Relaxed structures: Pnma YF3(101) on P63/mmc YSF(0001)

1 cell of YF3(101) on 4 of YSF(0001), with [010] along [10-10]; the film is strained by +4.5% and +2.0% in the plane and −2.3% along its normal. The learned potential PET-MAD placed the film on the substrate, for up to three pairs of terminations. DFT then relaxed up to 6 Å on each side of the interface, with the rest of the substrate held and the rest of the film rigid, and the same atoms of each slab alone.

The interface (96 F, 24 S and 48 Y atoms), relaxed in r2SCAN+rVV10:
168
Lattice="-6.04 3.4872 0 -4.0266 -6.9743 0 0 0 60.48" pbc="T T F"
F -4.27 -6.831 6.933
F -8.263 -4.506 6.861
F -2.257 -3.344 6.933
F -6.25 -1.019 6.861
Y -8.291 -2.196 7.236
Y -6.278 1.291 7.236
S -8.064 -2.318 9.746
S -6.051 1.169 9.746
S -4 -2.343 9.805
S -1.987 1.145 9.805
Y -5.984 -3.523 11.179
Y -3.971 -0.036 11.179
Y -2.066 -3.457 11.262
Y -0.053 0.03 11.262
S -4.027 -4.65 12.664
S -6.04 -1.162 12.664
S -2.013 -1.162 12.664
S -4.027 2.325 12.664
Y -4.027 -4.65 15.399
F -6.04 -3.487 15.399
F -2.013 -3.487 15.399
F -8.053 -2.325 15.399
F -4.027 -2.325 15.399
Y -6.04 -1.162 15.399
Y -2.013 -1.162 15.399
F -4.027 0 15.399
F 0 0 15.399
F -6.04 1.162 15.399
F -2.013 1.162 15.399
Y -4.027 2.325 15.399
S -4.027 -4.65 18.133
S -6.04 -1.162 18.133
S -2.013 -1.162 18.133
S -4.027 2.325 18.133
Y -6.04 -3.487 19.576
Y -2.013 -3.487 19.576
Y -4.027 0 19.576
Y 0 0 19.576
S -8.053 -2.325 21.018
S -4.027 -2.325 21.018
S -6.04 1.162 21.018
S -2.013 1.162 21.018
F -4.027 -4.65 23.753
F -6.04 -3.487 23.753
F -2.013 -3.487 23.753
Y -8.053 -2.325 23.753
Y -4.027 -2.325 23.753
F -6.04 -1.162 23.753
F -2.013 -1.162 23.753
F -4.027 0 23.753
F 0 0 23.753
Y -6.04 1.162 23.753
Y -2.013 1.162 23.753
F -4.027 2.325 23.753
S -7.954 -2.364 26.453
S -4.087 -2.26 26.533
S -5.935 1.092 26.455
S -2.128 1.199 26.523
Y -0.029 -0.005 27.741
Y -1.998 -3.462 27.795
Y -6.025 -3.494 28.046
Y -3.989 -0.028 28.112
S -3.916 -4.705 29.207
S -1.867 -1.23 29.412
S -4.229 2.409 29.417
S -6.154 -1.095 29.483
Y -8.361 -2.274 31.256
Y -6.082 1.168 31.421
F -6.632 -3.523 31.631
F -4.028 0.37 31.744
F -4.206 -4.99 32.009
F -7.516 -0.459 32.135
F -5.378 3.067 32.409
F -4.584 -2.119 32.994
F -1.784 -1.669 32.993
Y -5.553 -4.013 33.451
F -5.648 0.611 33.491
F -7.483 -2.406 33.775
Y -3.524 -0.348 33.821
F -1.413 0.66 34.065
F -3.584 2.021 34.102
F -3.495 -4.617 34.306
Y -7.483 -0.092 34.525
Y -9.312 -3.378 34.762
F -3.111 -2.206 35.169
F -5.466 -1.039 35.201
F -6.445 1.744 35.615
F -5.617 -3.751 35.67
F -8.048 -1.463 36.203
F -3.301 0.153 36.231
F -4.514 -6.366 36.617
F -8.315 -4.213 36.616
Y -4.429 -1.833 36.998
Y -6.258 -5.022 37.423
F -2.192 -2.388 37.527
F -5.986 -0.171 37.542
F -4.148 -4.008 37.767
F -6.388 -2.717 37.853
Y -6.151 2.139 37.908
Y -7.973 -1.032 38.352
F -1.859 -0.015 38.644
F -4.107 1.284 38.646
F -9.113 -3.019 39.079
F -4.221 -1.509 39.188
F -6.889 0.84 39.659
F -6.024 -4.627 39.769
F -3.213 -4.143 40.203
F -7.006 -1.95 40.204
Y -3.14 0.362 40.495
Y -4.97 -2.805 40.951
F -0.914 -0.162 41.025
F -4.713 2.029 41.022
F -2.883 -1.784 41.328
F -5.121 -0.489 41.329
Y -8.893 -2.629 41.401
Y -6.697 1.179 41.856
F -4.609 -4.779 42.149
F -6.857 -3.48 42.15
F -7.836 -0.808 42.584
F -2.945 0.702 42.693
F -5.613 3.051 43.163
F -4.748 -2.416 43.274
F -1.936 -1.932 43.708
F -5.73 0.261 43.708
Y -5.89 -4.402 44
F -3.664 -4.925 44.53
F -7.464 -2.734 44.527
Y -3.694 -0.594 44.455
F -1.607 0.427 44.833
F -3.845 1.722 44.834
Y -7.617 -0.418 44.905
Y -9.447 -3.584 45.361
F -3.333 -2.568 45.653
F -5.58 -1.269 45.655
F -6.56 1.403 46.088
F -5.695 -4.061 46.198
F -8.363 -1.712 46.668
F -3.471 -0.205 46.779
F -0.66 0.279 47.212
F -4.453 2.471 47.213
Y -4.614 -2.191 47.505
Y -6.444 -5.358 47.96
F -2.388 -2.714 48.034
F -6.187 -0.523 48.032
F -4.368 -4.329 48.328
F -6.586 -3.048 48.33
Y -6.336 1.803 48.409
Y -8.197 -1.42 48.878
F -2.083 -0.369 49.133
F -4.302 0.912 49.135
F -9.325 -3.379 49.607
F -4.412 -1.843 49.794
F -7.042 0.578 50.189
F -6.235 -4.998 50.316
F -3.409 -4.462 50.686
F -7.184 -2.278 50.685
Y -3.387 -0.066 50.956
Y -5.24 -3.266 51.527
F -1.227 -0.412 51.565
F -4.769 1.624 51.571
Y -9.048 -2.885 52.104
F -3.087 -2.076 52.092
F -5.278 -0.819 52.095
Y -6.872 0.873 52.343
F -4.596 -4.95 52.79
F -7.02 -3.553 52.788
F -7.912 -0.924 52.992
F -5.963 2.461 53.592

The strained slab of Pnma YF3(101) alone (72 F and 24 Y atoms), relaxed in r2SCAN+rVV10:
96
Lattice="-6.04 3.4872 0 -4.0266 -6.9743 0 0 0 34.56" pbc="T T F"
F -2.628 1.248 6.656
F -4.682 -2.304 7.261
F -1.965 -1.77 7.431
F -5.58 0.316 7.429
Y -5.73 -4.12 7.869
F -3.461 -4.632 8.134
F -7.308 -2.414 8.136
Y -3.561 -0.36 8.108
F -1.284 0.663 8.648
F -3.811 2.119 8.65
Y -7.358 0.037 8.695
Y -9.204 -3.164 9.264
F -3.146 -2.259 9.536
F -5.41 -0.95 9.536
F -6.359 1.764 9.906
F -5.566 -3.837 10.011
F -8.177 -1.384 10.423
F -3.26 0.159 10.604
F -4.464 -6.343 11.085
F -8.287 -4.139 11.083
Y -4.388 -1.796 11.339
Y -6.254 -5.028 11.809
F -2.176 -2.383 11.889
F -6.001 -0.174 11.888
F -4.151 -3.976 12.148
F -6.394 -2.68 12.146
Y -6.15 2.123 12.252
Y -7.979 -1.041 12.708
F -1.865 -0.024 13.001
F -4.112 1.275 13.002
F -9.118 -3.028 13.435
F -4.227 -1.518 13.545
F -6.895 0.831 14.015
F -6.03 -4.636 14.126
F -3.218 -4.152 14.559
F -7.012 -1.959 14.56
Y -3.146 0.353 14.852
Y -4.976 -2.814 15.307
F -0.919 -0.171 15.381
F -4.719 2.02 15.379
F -2.889 -1.793 15.685
F -5.127 -0.498 15.686
Y -8.899 -2.638 15.757
Y -6.702 1.17 16.213
F -4.615 -4.788 16.505
F -6.862 -3.489 16.507
F -7.842 -0.817 16.94
F -2.95 0.693 17.049
F -5.618 3.042 17.52
F -4.753 -2.425 17.63
F -1.942 -1.941 18.064
F -5.735 0.252 18.065
Y -5.896 -4.411 18.356
Y -3.7 -0.603 18.812
F -3.67 -4.934 18.886
F -7.469 -2.743 18.883
F -1.612 0.418 19.189
F -3.85 1.713 19.19
Y -7.623 -0.427 19.262
Y -9.453 -3.593 19.717
F -3.339 -2.577 20.01
F -5.586 -1.278 20.011
F -6.566 1.394 20.445
F -5.7 -4.071 20.554
F -8.369 -1.721 21.024
F -3.477 -0.214 21.135
F -0.665 0.27 21.569
F -4.459 2.463 21.569
Y -4.619 -2.2 21.861
Y -6.45 -5.367 22.316
F -2.393 -2.723 22.39
F -6.193 -0.532 22.388
F -4.374 -4.338 22.684
F -6.592 -3.057 22.686
Y -6.341 1.794 22.766
Y -8.202 -1.429 23.235
F -2.089 -0.378 23.49
F -4.308 0.903 23.491
F -9.33 -3.388 23.964
F -4.418 -1.852 24.15
F -7.048 0.569 24.545
F -6.24 -5.007 24.672
F -3.414 -4.471 25.042
F -7.189 -2.287 25.042
Y -3.393 -0.075 25.312
Y -5.246 -3.275 25.883
F -1.232 -0.421 25.921
F -4.774 1.615 25.927
F -3.093 -2.085 26.448
Y -9.054 -2.894 26.461
F -5.284 -0.829 26.451
Y -6.877 0.864 26.699
F -4.602 -4.96 27.146
F -7.026 -3.562 27.144
F -7.918 -0.933 27.349
F -5.968 2.452 27.948
